Relaxed surfaces of CrNa3O4 (P-42m)

Miller indices refer to the conventional cell with roughly a = 5.0 Å, c = 4.7 Å. A slab's termination, or an adsorbate's site, needn't be the most stable one. Unless it was free, the lattice is the bulk crystal's, which may come from another functional.

A (101) slab (6 Cr, 18 Na and 24 O atoms, net moment 6 μB), relaxed in r2SCAN:
48
Lattice="6.8675 0 0 0 9.8642 0 0 0 25.116" pbc="T T F"
Na 3.267 2.592 7.409
O 3.272 0.067 7.58
Na 3.258 7.77 7.649
O 3.279 4.732 7.653
Cr 3.259 5.516 9.117
Na 6.678 5.662 9.132
O 1.873 6.548 9.061
O 4.627 6.571 9.096
Cr 3.25 0.658 9.155
O 1.858 1.656 9.179
O 4.63 1.669 9.222
Na 6.675 0.767 9.274
O 3.254 4.598 10.546
O 3.25 9.417 10.451
Na 1.527 3.157 10.822
Na 1.52 7.983 10.788
Na 4.984 7.994 10.83
Na 4.978 3.156 10.874
O 6.693 4.626 11.135
O 6.698 9.474 11.202
Na 3.207 0.635 12.495
O 1.161 1.647 12.504
O 1.179 6.565 12.547
Cr 6.647 0.645 12.563
O 5.255 1.633 12.569
Na 3.227 5.567 12.621
Cr 6.654 5.578 12.553
O 5.273 6.579 12.612
O 6.604 4.542 13.914
O 6.608 9.558 13.981
Na 1.455 8.088 14.242
Na 1.449 3.062 14.286
Na 4.914 3.051 14.328
Na 4.906 8.089 14.294
O 3.179 9.53 14.57
O 3.184 4.485 14.665
Na 6.626 5.699 15.842
O 1.803 6.601 15.894
O 4.576 6.588 15.937
Cr 3.175 0.584 15.999
Na 6.623 0.729 15.985
O 1.806 1.639 16.02
Cr 3.184 5.59 15.961
O 4.561 1.616 16.055
Na 3.176 2.838 17.467
O 3.162 5 17.536
O 3.155 9.664 17.463
Na 3.167 7.524 17.707

A (101) slab (3 Cr, 9 Na and 12 O atoms, net moment 3 μB), relaxed in r2SCAN with the first 11 atoms held:
24
Lattice="4.9321 0 0 0 6.8675 0 0 0 24.7782" pbc="T T F"
O 1.005 3.262 10.504
Na 2.466 1.554 10.842
Na 2.466 4.988 10.842
O 1.005 6.714 11.18
O 3.928 1.163 12.538
Na 0 3.217 12.558
O 3.928 5.271 12.578
Cr 0 6.651 12.558
O 1.005 6.587 13.936
Na 2.466 1.446 14.274
Na 2.466 4.88 14.274
Na 2.476 1.728 7.423
Na 2.493 4.792 7.424
O 0.92 3.269 7.64
O 3.933 1.844 9.072
Cr 0.006 3.268 9.1
O 3.937 4.696 9.085
Na 4.827 6.705 9.285
O 1.063 3.162 14.512
O 4.072 1.793 15.834
O 4.074 4.534 15.833
Cr 0.067 3.163 15.875
Na 0.023 6.598 16.053
O 0.987 3.162 17.167

A (111) slab (4 Cr, 12 Na and 16 O atoms, net moment 4 μB), relaxed in r2SCAN with the first 12 atoms held:
32
Lattice="6.8675 0 0 3.3253 6.0087 0 0 0 25.5664" pbc="T T F"
Cr 0.217 0.128 10.817
Na 3.651 0.128 10.817
Na 1.88 3.132 10.817
Na 5.313 3.132 10.817
O 0.28 0.165 12.522
O 5.705 3.363 13.044
O 8.464 3.34 13.077
O 7.021 5.788 13.077
Na 1.988 1.172 13.634
Na 5.422 1.172 13.634
Na 3.651 4.176 13.634
Cr 7.084 4.176 13.634
O 5.189 2.573 7.716
O 2.504 3.316 7.693
O 3.192 0.54 7.75
Na 7.394 2.174 7.99
Na 5.053 4.829 8.048
Na 8.495 5.397 8.018
Cr 3.618 2.123 8.215
O 3.599 2.117 9.917
O 7.084 1.713 10.188
O 9.006 5.373 10.218
O 4.908 5.283 10.259
O 7.118 4.224 15.356
O 2.286 1.362 15.882
O 5.135 1.384 15.923
O 3.688 3.828 15.957
Na 7.161 2.263 16.354
Na 5.43 5.201 16.381
Na 8.809 5.21 16.371
Cr 3.701 2.182 16.499
O 3.612 2.049 18.103

A (110) slab (3 Cr, 9 Na and 12 O atoms, net moment 3 μB), relaxed in r2SCAN:
24
Lattice="4.7787 0 0 0 6.975 0 0 0 25.2826" pbc="T T F"
Na 2.857 3.622 7.474
O 0.709 3.62 7.647
Na 4.662 0.136 9.236
O 3.817 2.228 9.18
Cr 0.044 3.623 9.187
O 3.82 5.02 9.177
O 1.022 3.624 10.576
Na 2.401 1.866 10.896
Na 2.402 5.381 10.893
O 0.954 0.135 11.216
Cr 0.01 0.136 12.641
O 3.845 1.557 12.641
Na 0.024 3.624 12.641
O 3.843 5.691 12.641
O 0.954 0.135 14.066
Na 2.401 1.866 14.387
Na 2.402 5.381 14.389
O 1.022 3.624 14.707
Na 4.662 0.136 16.047
O 3.817 2.228 16.103
Cr 0.044 3.623 16.096
O 3.82 5.02 16.105
O 0.709 3.62 17.635
Na 2.857 3.622 17.809

A (221) slab (7 Cr, 21 Na and 28 O atoms, net moment 7 μB), relaxed in r2SCAN with the first 24 atoms held:
56
Lattice="6.975 0 0 3.4875 10.1739 0 0 0 27.3179" pbc="T T F"
O 5.554 5.699 11.373
O 8.396 5.699 11.373
O 6.975 2.5 11.717
Na 3.488 6.587 11.697
Cr 6.975 6.587 11.697
O 3.488 2.278 12.324
Na 1.744 3.745 12.516
Na 5.231 3.745 12.516
O 2.067 0.014 13.011
O 4.908 0.014 13.011
Cr 3.488 0.903 13.335
Na 6.975 0.903 13.335
O 6.975 6.989 13.355
O 3.488 6.767 13.962
Na 5.231 8.234 14.154
Na 8.719 8.234 14.154
O 2.067 4.504 14.649
O 4.908 4.504 14.649
O 3.488 1.304 14.994
Cr 3.488 5.392 14.973
Na 6.975 5.392 14.973
O 6.975 1.083 15.601
Na 1.744 2.55 15.792
Na 5.231 2.55 15.792
O 9.256 7.892 7.84
O 5.027 7.561 8.044
Na 7.113 8.26 8.296
Cr 3.545 7.418 8.753
O 6.762 3.467 9.139
Na 5.502 5.289 9.127
O 3.382 5.792 9.111
Na 8.488 4.794 9.322
O 5.648 1.091 9.799
O 1.488 1.387 9.758
Na 3.626 1.978 10.092
Cr 6.967 2.081 10.069
O 3.541 8.258 10.21
O 6.983 7.929 10.617
Na 5.286 9.505 10.819
Na 8.722 9.371 10.911
O 4.915 8.989 16.4
O 9.004 8.991 16.405
Na 6.96 9.92 16.543
O 3.455 5.869 16.627
Cr 3.473 9.923 16.679
Na 5.157 7.032 17.473
Na 8.746 7.044 17.488
O 1.427 3.429 17.774
O 5.508 3.429 17.781
O 6.954 5.801 18.026
Na 3.468 4.21 18.065
O 6.947 0.243 18.31
Cr 6.956 4.119 18.418
Na 1.406 1.71 19.265
Na 5.525 1.716 19.274
O 6.96 3.497 19.975
